Relaxed structures from a DFT study of interstitial H in amorphous InGaZnO4 of low density (5.53 g/cm³)

They can include metastable forms and reference structures, such as a clean host or a free molecule. Learned potentials proposed many of the starting structures, and made any amorphous part.

A periodic cell (24 Ga, 1 H, 24 In, 96 O and 24 Zn atoms, charge +1), relaxed in r2SCAN:
169
Lattice="13.1285 0 0 0 13.1285 0 0 0 13.1285" pbc="T T T"
Ga 11.521 0.299 0.021
O 1.699 11.843 0.047
O 7.752 0.158 0.115
Zn 6.213 3.545 0.098
O 2.853 2.291 0.16
Zn 0.062 10.736 0.343
Zn 1.479 0.741 0.383
O 1.355 7.518 0.398
O 11.234 11.578 0.436
In 5.723 9.938 0.507
Ga 6.071 0.407 0.73
O 0.496 4.129 0.811
O 3.621 9.655 0.832
In 9.941 6.603 0.922
O 6.089 7.985 0.869
Zn 9.953 10.047 0.904
O 5.234 11.913 0.983
O 12.85 1.047 1.068
Zn 9.487 2.807 1.085
O 2.901 5.271 1.057
O 10.61 4.529 1.241
O 5.885 5.161 1.15
O 7.987 10.538 1.213
Zn 12.543 8.097 1.545
O 10.669 8.468 1.539
Ga 2.27 8.663 1.536
In 3.252 11.617 1.539
Zn 3.907 1.89 1.908
Zn 1.272 6.004 1.926
O 0.698 9.713 1.927
Zn 12.942 2.636 1.986
O 2.611 0.411 2.103
Ga 4.354 5.054 2.188
O 5.733 1.203 2.354
O 8.679 6.272 2.521
In 6.72 6.931 2.567
O 12.828 6.627 2.809
O 9.791 2.508 2.942
O 3.943 3.467 2.985
O 2.437 7.538 2.981
Zn 10.855 4.196 3.267
In 7.724 10.715 3.272
O 4.868 6.333 3.427
O 12.694 3.603 3.511
O 3.006 10.875 3.481
O 7.409 8.704 3.616
Zn 1.788 0.184 3.822
Zn 1.121 10.3 3.846
O 5.865 11.571 3.809
Ga 5.959 0.322 3.94
Ga 3.655 7.448 4.318
Ga 8.919 1.899 4.402
In 9.294 6.912 4.394
O 7.695 0.512 4.486
Ga 12.697 7.365 4.475
O 10.97 8.027 4.54
O 9.322 11.087 4.479
O 1.76 1.894 4.606
Ga 4.401 10.727 4.657
O 0.837 12.003 4.773
O 4.527 0.921 4.932
O 10.268 5.091 4.931
O 7.291 6.455 4.917
O 0.656 8.785 4.917
O 4.674 8.898 4.866
In 3.628 2.961 4.965
Ga 0.549 3.211 4.987
H 9.093 4.142 5.047
O 8.244 3.554 5.053
Zn 10.265 9.648 5.263
O 1.99 4.284 5.515
Ga 7.001 4.813 5.627
In 6.643 8.531 5.578
O 9.947 1.1 5.723
Zn 8.964 12.543 5.69
O 5.302 4.21 5.754
O 13.018 6.221 5.935
O 3.121 6.845 6.019
O 4.21 11.47 6.329
O 12.489 3.231 6.383
Ga 1.624 5.802 6.423
O 8.691 8.583 6.351
O 6.822 10.511 6.452
Ga 4.09 0.276 6.627
Zn 0.273 9.37 6.644
Ga 0.965 12.334 6.578
In 11.377 5.023 6.773
O 11.457 9.92 6.75
In 11.359 1.655 7.115
O 3.872 2.404 7.099
O 12.468 12.989 7.143
O 2.315 0.3 7.156
O 7.666 5.077 7.362
Ga 5.14 3.683 7.519
O 6.193 7.739 7.516
O 1.288 10.771 7.541
Ga 8.267 10.124 7.627
O 9.235 11.807 7.561
Ga 5.659 11.328 7.671
Zn 11.208 11.674 7.658
O 10.027 3.433 7.764
O 10.443 6.696 7.797
In 4.298 7.021 7.798
O 5.382 0.043 7.938
Zn 2.228 2.056 7.923
In 8.215 7.03 7.914
O 6.602 2.754 8.126
Ga 8.248 3.54 8.261
O 1.641 5.772 8.306
In 11.055 8.695 8.431
O 0.071 8.54 8.483
O 4.561 5.087 8.552
Zn 2.908 10.29 8.615
O 2.977 8.284 8.753
O 8.972 8.887 8.933
O 0.944 2.6 9.035
O 11.991 4.91 8.979
O 7.163 10.906 8.997
Ga 1.387 7.446 9.098
O 11.384 1.348 9.219
O 4.7 10.646 9.161
Zn 5.77 1.447 9.288
O 11.542 10.674 9.349
Zn 8.386 12.409 9.322
Zn 0.304 10.452 9.379
Ga 10.648 6.042 9.664
In 0.766 4.493 9.847
O 8.742 6.131 9.787
In 10.844 3.2 9.87
Zn 6.049 9.49 10.005
O 8.669 3.003 10.085
O 1.899 10.896 10.234
O 7.007 0.376 10.326
O 4.335 2.506 10.253
In 0.028 1.276 10.403
O 11.039 7.698 10.434
Zn 5.539 12.077 10.547
In 4.331 4.627 10.576
O 0.797 6.904 10.783
O 6.716 7.96 10.801
In 8.791 8.094 11.007
O 9.389 12.477 11.004
O 12.656 3.244 11.222
O 10.478 4.827 11.223
In 11.102 11.125 11.318
O 1.836 0.841 11.379
O 2.28 4.54 11.368
In 8.349 4.739 11.431
O 4.122 6.563 11.433
Ga 2.321 12.145 11.422
O 6.225 4.742 11.526
O 4.067 12.802 11.516
O 12.376 12.857 11.569
In 8.479 1.368 11.655
Ga 3.797 1.533 11.735
Ga 12.504 7.823 11.665
O 6.287 10.646 11.733
O 12.618 9.628 11.942
O 9.473 9.829 12.008
Zn 2.393 6.752 12.116
In 6.004 6.712 12.376
In 8.107 11.44 12.359
O 8.45 6.599 12.556
O 10.318 1.628 12.803
In 11.944 4.534 12.754
O 5.358 1.82 12.869
O 8.103 3.16 12.883
O 11.892 6.665 12.97
Ga 2.125 3.954 13.122

A periodic cell (24 Ga, 1 H, 24 In, 96 O and 24 Zn atoms, charge +1), relaxed in HSE06:
169
Lattice="13.1285 0 0 0 13.1285 0 0 0 13.1285" pbc="T T T"
Ga 11.522 0.29 0.025
O 1.722 11.835 0.044
O 7.731 0.154 0.092
O 2.823 2.298 0.15
Zn 6.226 3.551 0.09
Zn 0.076 10.735 0.332
Zn 1.482 0.725 0.385
O 1.38 7.512 0.412
O 11.241 11.573 0.428
In 5.708 9.936 0.488
Ga 6.07 0.396 0.745
O 0.476 4.121 0.775
O 6.105 7.998 0.85
O 3.625 9.66 0.831
In 9.941 6.599 0.908
Zn 9.966 10.039 0.903
O 5.234 11.899 0.986
O 12.851 1.028 1.07
Zn 9.482 2.805 1.075
O 2.895 5.233 1.098
O 5.882 5.168 1.145
O 10.607 4.532 1.225
O 8.01 10.551 1.222
Zn 12.553 8.084 1.54
O 10.678 8.448 1.517
Ga 2.278 8.671 1.539
In 3.261 11.614 1.548
Zn 3.93 1.891 1.891
Zn 12.958 2.645 1.948
O 0.705 9.712 1.918
Zn 1.306 6.032 1.951
O 2.628 0.404 2.1
Ga 4.371 5.041 2.199
O 5.746 1.174 2.372
O 8.664 6.303 2.497
In 6.714 6.96 2.556
O 12.85 6.636 2.821
O 9.753 2.508 2.939
O 3.989 3.452 3
O 2.461 7.56 2.989
Zn 10.858 4.151 3.267
In 7.716 10.707 3.266
O 4.881 6.341 3.419
O 12.687 3.556 3.507
O 3.022 10.856 3.475
O 7.347 8.72 3.615
Zn 1.786 0.203 3.816
Zn 1.125 10.3 3.842
O 5.877 11.57 3.825
Ga 5.964 0.318 3.963
Ga 3.672 7.449 4.325
Ga 8.911 1.898 4.412
In 9.309 6.847 4.372
O 7.691 0.521 4.516
Ga 12.681 7.369 4.481
O 10.941 7.999 4.541
O 9.304 11.071 4.473
O 1.774 1.904 4.614
Ga 4.41 10.719 4.661
O 0.853 12.007 4.766
O 10.281 5.061 4.932
O 7.323 6.456 4.923
O 0.616 8.8 4.917
O 4.674 8.894 4.898
O 4.546 0.934 4.956
In 3.635 2.963 4.97
Ga 0.552 3.211 4.98
O 8.24 3.555 5.065
H 9.089 4.126 5.062
Zn 10.236 9.621 5.273
O 1.988 4.291 5.493
Ga 7.005 4.823 5.637
In 6.651 8.531 5.586
O 9.959 1.103 5.716
Zn 8.976 12.539 5.68
O 5.306 4.227 5.765
O 13.014 6.217 5.93
O 3.12 6.834 6.017
O 4.217 11.478 6.323
O 12.496 3.229 6.383
Ga 1.619 5.796 6.415
O 8.675 8.603 6.378
O 6.801 10.496 6.479
Ga 4.088 0.271 6.63
Zn 0.251 9.384 6.647
Ga 0.958 12.333 6.57
In 11.383 5.02 6.775
O 11.432 9.906 6.761
O 2.31 0.3 7.138
In 11.368 1.653 7.099
O 3.864 2.428 7.101
O 12.452 12.98 7.115
O 7.683 5.086 7.363
Ga 5.131 3.7 7.523
O 6.192 7.706 7.499
O 1.279 10.777 7.542
Ga 8.257 10.128 7.638
O 9.226 11.805 7.562
Ga 5.645 11.329 7.68
Zn 11.2 11.664 7.664
O 10.03 3.436 7.757
O 10.444 6.695 7.796
In 4.298 7.019 7.783
Zn 2.218 2.041 7.913
In 8.22 7.035 7.912
O 5.358 0.041 7.958
O 6.598 2.781 8.13
Ga 8.254 3.548 8.259
O 1.615 5.767 8.297
In 11.046 8.696 8.438
O 0.061 8.54 8.481
O 4.549 5.099 8.561
Zn 2.902 10.271 8.637
O 2.971 8.261 8.738
O 8.968 8.884 8.942
O 11.992 4.915 8.977
O 7.16 10.915 9.008
O 0.977 2.597 9.069
Ga 1.374 7.441 9.081
O 11.415 1.375 9.197
O 4.701 10.638 9.163
Zn 5.776 1.467 9.286
Zn 8.382 12.412 9.327
Zn 0.302 10.451 9.373
O 11.538 10.673 9.359
Ga 10.641 6.043 9.655
In 10.846 3.209 9.846
In 0.765 4.484 9.839
O 8.74 6.137 9.78
Zn 6.061 9.504 10.022
O 8.683 3.006 10.074
O 1.894 10.899 10.24
O 7.014 0.399 10.324
O 4.355 2.529 10.295
In 0.024 1.293 10.421
O 11.035 7.694 10.423
Zn 5.549 12.09 10.549
In 4.335 4.643 10.582
O 0.799 6.933 10.775
O 6.725 7.975 10.828
In 8.792 8.093 11.007
O 9.381 12.468 11.013
O 12.641 3.257 11.21
O 10.473 4.822 11.203
In 11.098 11.127 11.32
O 1.826 0.83 11.376
O 2.272 4.564 11.367
In 8.352 4.739 11.415
Ga 2.331 12.148 11.418
O 6.234 4.757 11.523
O 4.132 6.554 11.459
O 4.068 12.822 11.503
Ga 12.494 7.828 11.648
O 12.354 12.869 11.559
In 8.487 1.36 11.655
O 6.295 10.663 11.744
Ga 3.791 1.542 11.751
O 12.606 9.626 11.941
O 9.47 9.829 12.003
Zn 2.383 6.764 12.092
In 6.011 6.713 12.373
In 8.115 11.435 12.374
O 8.474 6.592 12.539
In 11.934 4.549 12.736
O 10.302 1.601 12.819
O 5.317 1.827 12.94
O 8.104 3.155 12.855
O 11.894 6.663 12.947
Ga 2.115 3.965 13.117

A periodic cell (24 Ga, 24 In, 96 O and 24 Zn atoms), relaxed in r2SCAN:
168
Lattice="13.1285 0 0 0 13.1285 0 0 0 13.1285" pbc="T T T"
Ga 11.518 0.286 0.019
Ga 2.124 3.94 0.018
O 7.747 0.159 0.117
Zn 6.216 3.54 0.109
O 1.712 11.823 0.061
O 2.871 2.284 0.186
Zn 0.06 10.724 0.34
Zn 1.483 0.726 0.398
O 1.352 7.53 0.422
O 11.23 11.565 0.435
In 5.748 9.942 0.546
Ga 6.067 0.416 0.737
O 0.491 4.096 0.823
In 9.963 6.581 0.919
O 6.122 7.988 0.867
O 3.64 9.648 0.862
Zn 9.931 10.04 0.935
O 5.23 11.918 0.973
O 12.849 1.026 1.068
Zn 9.471 2.787 1.113
O 5.878 5.164 1.136
O 2.891 5.27 1.073
O 7.999 10.572 1.248
O 10.607 4.5 1.262
O 10.703 8.46 1.488
Zn 12.565 8.088 1.554
Ga 2.274 8.673 1.56
In 3.263 11.61 1.568
O 0.698 9.723 1.936
Zn 3.881 1.895 1.964
Zn 12.934 2.613 1.996
Zn 1.285 6.003 1.955
O 2.601 0.401 2.122
Ga 4.365 5.068 2.191
O 5.698 1.206 2.351
O 8.682 6.322 2.502
In 6.731 6.983 2.602
O 12.843 6.623 2.82
O 9.78 2.445 2.957
O 3.933 3.495 3.002
O 2.426 7.548 3.003
In 7.709 10.822 3.322
Zn 10.824 4.072 3.353
O 4.86 6.369 3.412
O 12.702 3.542 3.542
O 2.99 10.849 3.497
O 7.266 8.81 3.596
O 5.798 11.591 3.8
Zn 1.8 0.191 3.853
Ga 5.985 0.349 3.949
Zn 1.104 10.3 3.862
O 7.784 0.307 4.281
Ga 3.646 7.454 4.338
Ga 8.78 1.94 4.404
In 9.335 6.749 4.419
Ga 12.682 7.342 4.493
O 10.947 7.972 4.524
O 9.368 11.036 4.489
O 1.832 1.898 4.631
Ga 4.388 10.722 4.68
O 7.538 3.158 4.828
O 0.845 12.008 4.791
O 7.304 6.427 4.877
O 0.618 8.787 4.924
O 4.633 8.897 4.949
O 4.582 0.967 4.964
In 3.694 3.024 5.003
Ga 0.579 3.176 5.01
O 10.343 5.035 4.952
Zn 10.245 9.569 5.274
O 1.991 4.278 5.546
Ga 7.018 4.707 5.507
In 6.645 8.518 5.568
Zn 9.037 12.53 5.649
O 9.834 1.156 5.761
O 5.198 4.434 5.832
O 13.015 6.222 5.964
O 3.083 6.861 6.031
O 4.2 11.49 6.345
O 12.522 3.185 6.413
Ga 1.614 5.794 6.446
O 8.681 8.573 6.359
O 6.81 10.502 6.459
Ga 4.103 0.3 6.638
Ga 0.97 12.341 6.597
Zn 0.273 9.363 6.661
In 11.382 4.98 6.775
O 11.45 9.88 6.758
In 11.325 1.635 7.098
O 3.912 2.424 7.128
O 12.439 12.968 7.106
O 2.319 0.319 7.169
O 7.741 5.029 7.244
Ga 5.156 3.752 7.533
O 6.208 7.715 7.506
Ga 8.262 10.105 7.627
O 1.282 10.773 7.557
O 9.236 11.787 7.559
Ga 5.656 11.329 7.677
Zn 11.205 11.64 7.655
O 10.046 3.408 7.783
O 10.453 6.674 7.8
In 4.307 7.012 7.768
Zn 2.257 2.086 7.929
In 8.221 6.982 7.875
O 5.39 0.045 7.953
O 6.583 2.81 8.19
Ga 8.259 3.533 8.235
O 1.639 5.761 8.328
In 11.055 8.67 8.441
O 0.081 8.532 8.504
O 4.558 5.119 8.607
Zn 2.909 10.283 8.621
O 2.99 8.276 8.753
O 8.97 8.859 8.933
O 11.997 4.889 8.988
O 7.167 10.893 9.005
O 0.982 2.592 9.071
Ga 1.404 7.439 9.112
O 11.409 1.327 9.211
O 4.703 10.642 9.169
Zn 5.761 1.46 9.298
Zn 8.389 12.399 9.317
Zn 0.303 10.43 9.41
O 11.541 10.658 9.356
Ga 10.642 6.014 9.661
O 8.731 6.088 9.759
In 10.846 3.17 9.875
In 0.765 4.485 9.868
Zn 6.051 9.484 10.019
O 8.677 2.977 10.082
O 1.904 10.893 10.244
O 7.008 0.372 10.319
O 4.316 2.507 10.268
In 0.04 1.26 10.409
O 11.033 7.67 10.44
In 4.325 4.626 10.608
Zn 5.553 12.073 10.555
O 0.808 6.902 10.797
O 6.711 7.947 10.808
In 8.785 8.079 10.998
O 9.386 12.466 11.006
O 12.652 3.218 11.232
O 10.477 4.804 11.221
In 11.092 11.107 11.325
O 1.835 0.83 11.413
O 2.271 4.535 11.396
In 8.349 4.718 11.423
Ga 2.332 12.134 11.438
O 6.231 4.734 11.529
O 4.12 6.553 11.486
O 4.072 12.8 11.509
O 12.376 12.838 11.569
In 8.473 1.364 11.656
Ga 12.499 7.802 11.671
O 6.29 10.638 11.749
Ga 3.804 1.528 11.752
O 12.624 9.613 11.931
O 9.461 9.815 12.015
Zn 2.387 6.743 12.15
In 6.017 6.699 12.395
In 8.11 11.437 12.373
O 8.471 6.582 12.541
O 10.316 1.618 12.806
O 5.384 1.816 12.841
In 11.929 4.49 12.771
O 8.106 3.152 12.891
O 11.908 6.622 12.963

A periodic cell (24 Ga, 1 H, 24 In, 96 O and 24 Zn atoms, charge -1), relaxed in r2SCAN:
169
Lattice="13.1285 0 0 0 13.1285 0 0 0 13.1285" pbc="T T T"
Ga 11.546 0.297 0.106
Zn 6.193 3.525 0.147
O 1.641 11.784 0.076
O 2.829 2.313 0.171
O 1.303 7.576 0.253
Zn 13.083 10.69 0.348
Zn 1.507 0.725 0.424
O 11.179 11.559 0.365
In 5.801 9.944 0.544
Zn 9.639 10.144 0.673
Ga 6.173 0.299 0.75
O 0.455 4.099 0.807
In 10.013 6.593 0.813
O 6.084 7.961 0.861
O 3.575 9.613 0.881
O 2.803 5.336 1.03
O 10.651 8.603 1.044
O 5.217 11.883 1.018
O 12.894 0.979 1.178
Zn 9.397 2.867 1.232
O 5.83 5.168 1.151
O 7.834 10.506 1.229
O 10.602 4.492 1.302
Ga 2.13 8.674 1.511
In 3.249 11.566 1.55
Zn 1.013 6.073 1.688
Zn 4.08 1.861 1.839
Zn 12.965 2.625 2.011
O 0.56 9.742 1.999
O 2.714 0.403 2.069
Ga 4.262 5.109 2.159
Zn 12.085 8.483 2.241
O 5.901 1.13 2.384
O 8.771 6.484 2.424
In 6.717 6.894 2.567
O 12.758 6.703 2.793
O 4 3.459 2.911
O 2.339 7.628 2.994
O 9.553 2.701 3.108
In 7.757 10.671 3.271
Zn 10.83 4.204 3.362
O 4.764 6.399 3.368
O 12.669 3.556 3.547
O 3.021 10.901 3.54
O 7.218 8.713 3.621
Zn 1.82 0.201 3.756
Zn 1.153 10.291 3.924
O 5.915 11.529 3.866
Ga 6.077 0.272 3.985
O 11.075 8.162 4.172
Ga 3.602 7.518 4.291
In 9.34 6.876 4.378
O 7.847 0.317 4.453
O 1.843 1.916 4.533
Ga 12.738 7.311 4.529
O 9.381 10.918 4.469
Ga 8.895 1.866 4.556
O 7.271 6.221 4.618
Ga 4.438 10.714 4.679
O 0.814 12.058 4.691
In 3.71 2.985 4.916
O 4.697 0.985 4.978
Ga 0.607 3.196 4.974
O 10.438 5.221 4.952
O 0.66 8.763 4.969
O 4.649 8.898 5.002
Zn 10.271 9.497 5.356
O 2.036 4.285 5.492
Ga 7.067 4.681 5.513
O 10.169 0.997 5.589
O 7.891 2.997 5.621
In 6.704 8.482 5.601
Zn 9.193 12.435 5.622
O 5.27 4.295 5.748
O 13.038 6.209 5.982
O 3.085 6.874 6.005
O 8.808 8.131 6.049
O 4.403 11.562 6.316
O 12.608 3.191 6.419
Ga 1.649 5.776 6.436
Ga 1.072 12.293 6.507
Ga 4.186 0.361 6.665
Zn 0.334 9.336 6.732
O 6.971 10.358 6.716
In 11.399 4.963 6.806
O 11.499 9.785 6.803
O 2.375 0.323 7.072
In 11.463 1.577 7.07
O 3.896 2.42 7.085
O 12.592 12.914 7.147
O 7.804 5.008 7.194
O 1.549 10.698 7.264
O 6.262 7.588 7.441
Ga 8.248 3.14 7.538
Ga 5.131 3.747 7.503
O 9.431 11.787 7.498
O 10.097 3.341 7.69
In 4.329 7.02 7.718
Ga 5.729 11.365 7.687
Zn 11.376 11.586 7.703
Zn 2.213 2.063 7.848
In 8.322 6.91 7.818
O 10.556 6.687 7.867
H 8.444 1.242 7.981
Ga 8.337 10.369 7.984
O 5.35 0.052 8.103
O 6.549 2.942 8.299
O 1.621 5.75 8.309
O 4.478 5.112 8.546
In 11.132 8.655 8.541
O 0.178 8.587 8.612
Zn 2.879 10.272 8.557
O 3.063 8.249 8.813
O 8.976 8.864 8.824
O 11.981 4.838 9
Zn 8.425 13.101 9.012
O 1.06 2.604 9.095
Ga 1.464 7.404 9.138
O 4.736 10.566 9.082
O 11.49 1.316 9.157
O 7.302 11.307 9.203
Zn 5.863 1.569 9.412
O 11.597 10.634 9.421
Ga 10.684 6.015 9.734
In 10.755 3.119 9.792
O 8.762 6.163 9.77
In 0.744 4.486 9.886
Zn 0.27 10.116 10
Zn 5.716 9.322 10.132
O 1.929 10.959 10.177
O 8.736 2.817 10.264
In 0.06 1.27 10.39
O 4.338 2.515 10.353
Zn 5.341 12.134 10.364
O 11.065 7.677 10.527
O 6.852 0.403 10.555
In 4.332 4.628 10.57
O 0.822 6.845 10.79
O 6.696 7.928 10.784
O 9.411 12.711 10.753
In 8.777 8.064 10.961
O 12.629 3.179 11.209
O 10.444 4.76 11.197
In 8.313 4.643 11.319
In 10.964 11.306 11.263
O 1.801 0.821 11.449
O 2.282 4.549 11.381
O 4.174 6.562 11.433
O 6.215 4.689 11.545
Ga 2.288 12.131 11.474
In 7.811 11.578 11.553
O 4.023 12.795 11.562
O 12.341 12.91 11.602
O 6.003 10.586 11.667
In 8.545 1.393 11.802
Ga 3.797 1.524 11.803
O 12.716 9.6 11.844
O 9.264 9.999 11.762
Ga 12.615 7.74 11.872
Zn 2.459 6.727 12.128
In 6.06 6.664 12.403
O 8.444 6.549 12.493
In 11.835 4.332 12.756
O 11.916 6.441 12.936
O 10.344 1.647 13.035
O 5.305 1.771 13.047
O 8.069 3.174 12.995
Ga 2.095 3.957 13.124
O 7.775 13.062 13.121

A periodic cell (24 Ga, 1 H, 24 In, 96 O and 24 Zn atoms, charge -1), relaxed in HSE06:
169
Lattice="13.1285 0 0 0 13.1285 0 0 0 13.1285" pbc="T T T"
Ga 11.549 0.282 0.118
Zn 6.214 3.531 0.145
O 1.666 11.774 0.067
O 2.821 2.316 0.161
O 1.359 7.561 0.283
Zn 13.102 10.678 0.335
Zn 1.507 0.711 0.422
O 11.191 11.546 0.351
In 5.817 9.947 0.545
Zn 9.642 10.141 0.668
Ga 6.172 0.292 0.751
O 0.446 4.092 0.775
In 9.996 6.603 0.813
O 6.104 7.965 0.855
O 3.602 9.62 0.891
O 5.217 11.878 1.013
O 2.813 5.286 1.077
O 10.635 8.596 1.075
O 12.896 0.963 1.181
Zn 9.415 2.871 1.226
O 5.839 5.166 1.158
O 10.608 4.506 1.28
O 7.837 10.5 1.25
Ga 2.163 8.681 1.516
In 3.261 11.565 1.548
Zn 1.092 6.107 1.741
Zn 4.084 1.853 1.842
Zn 12.964 2.639 1.972
O 0.578 9.733 1.987
O 2.716 0.392 2.064
Ga 4.289 5.083 2.177
Zn 12.109 8.455 2.217
O 5.904 1.105 2.388
O 8.766 6.506 2.425
In 6.718 6.902 2.568
O 12.791 6.704 2.81
O 4.036 3.439 2.938
O 2.365 7.641 3.005
O 9.543 2.709 3.109
In 7.749 10.65 3.279
Zn 10.839 4.186 3.368
O 4.774 6.395 3.366
O 12.665 3.514 3.544
O 3.031 10.89 3.526
O 7.181 8.713 3.635
Zn 1.814 0.211 3.752
Zn 1.155 10.29 3.915
O 5.926 11.526 3.88
Ga 6.08 0.27 3.994
O 11.06 8.132 4.181
Ga 3.62 7.508 4.3
In 9.336 6.848 4.381
O 7.843 0.334 4.466
O 1.85 1.917 4.546
Ga 12.726 7.314 4.539
O 9.358 10.912 4.476
Ga 8.894 1.871 4.556
O 7.278 6.197 4.597
Ga 4.44 10.707 4.67
O 0.829 12.056 4.692
In 3.709 2.977 4.929
O 4.708 0.987 4.992
Ga 0.605 3.19 4.969
O 10.452 5.217 4.954
O 0.633 8.774 4.97
O 4.649 8.896 5.012
Zn 10.26 9.481 5.343
O 2.03 4.28 5.488
Ga 7.052 4.68 5.511
O 10.164 1.008 5.594
O 7.894 3.008 5.614
In 6.7 8.481 5.612
Zn 9.187 12.442 5.62
O 5.264 4.287 5.758
O 13.041 6.204 5.982
O 3.092 6.856 6.008
O 8.79 8.106 6.039
O 4.396 11.561 6.301
O 12.605 3.188 6.414
Ga 1.648 5.767 6.431
Ga 1.059 12.296 6.507
Ga 4.183 0.357 6.665
Zn 0.313 9.356 6.73
O 6.955 10.341 6.746
In 11.403 4.962 6.804
O 11.473 9.787 6.806
O 2.373 0.317 7.066
In 11.462 1.582 7.063
O 3.895 2.421 7.096
O 12.568 12.911 7.123
O 7.803 5.014 7.182
O 1.525 10.71 7.282
O 6.249 7.561 7.425
Ga 8.249 3.151 7.519
Ga 5.125 3.75 7.511
O 9.406 11.794 7.506
O 10.095 3.352 7.69
In 4.323 7.011 7.719
Ga 5.697 11.351 7.675
Zn 11.355 11.586 7.709
In 8.316 6.906 7.811
Zn 2.213 2.042 7.861
O 10.551 6.686 7.86
H 8.449 1.257 7.969
Ga 8.324 10.377 8.004
O 5.346 0.038 8.102
O 6.553 2.953 8.29
O 1.605 5.744 8.305
In 11.117 8.657 8.528
O 4.475 5.114 8.556
O 0.159 8.585 8.607
Zn 2.862 10.26 8.572
O 3.045 8.23 8.795
O 8.971 8.861 8.813
O 11.984 4.846 8.994
Zn 8.412 13.111 9.023
O 11.519 1.352 9.145
O 1.09 2.599 9.13
Ga 1.442 7.399 9.119
O 4.728 10.562 9.076
O 7.296 11.284 9.241
Zn 5.865 1.588 9.41
O 11.579 10.633 9.428
Ga 10.671 6.016 9.713
In 10.756 3.131 9.781
O 8.754 6.169 9.761
In 0.744 4.476 9.876
Zn 0.258 10.12 9.993
Zn 5.74 9.357 10.15
O 1.919 10.957 10.186
O 8.761 2.814 10.29
Zn 5.351 12.148 10.345
In 0.051 1.295 10.417
O 4.353 2.539 10.38
O 6.865 0.415 10.535
O 11.05 7.68 10.5
In 4.343 4.642 10.58
O 0.815 6.869 10.784
O 6.702 7.946 10.801
O 9.411 12.713 10.759
In 8.772 8.064 10.951
O 12.615 3.204 11.205
O 10.444 4.773 11.179
In 8.323 4.644 11.318
In 10.957 11.318 11.26
O 2.276 4.572 11.382
O 1.787 0.813 11.454
O 6.231 4.708 11.546
O 4.186 6.553 11.451
In 7.815 11.581 11.539
Ga 2.295 12.137 11.465
O 4.02 12.817 11.528
O 12.319 12.925 11.596
O 6.009 10.607 11.683
In 8.56 1.389 11.812
Ga 3.804 1.533 11.814
Ga 12.571 7.746 11.816
O 12.714 9.592 11.834
O 9.262 10.001 11.756
Zn 2.449 6.735 12.1
In 6.069 6.673 12.402
O 8.461 6.554 12.478
In 11.845 4.391 12.738
O 11.896 6.48 12.919
O 8.081 3.173 12.985
O 10.324 1.603 13.066
O 5.298 1.773 13.07
Ga 2.093 3.963 13.122
O 7.756 13.057 13.097
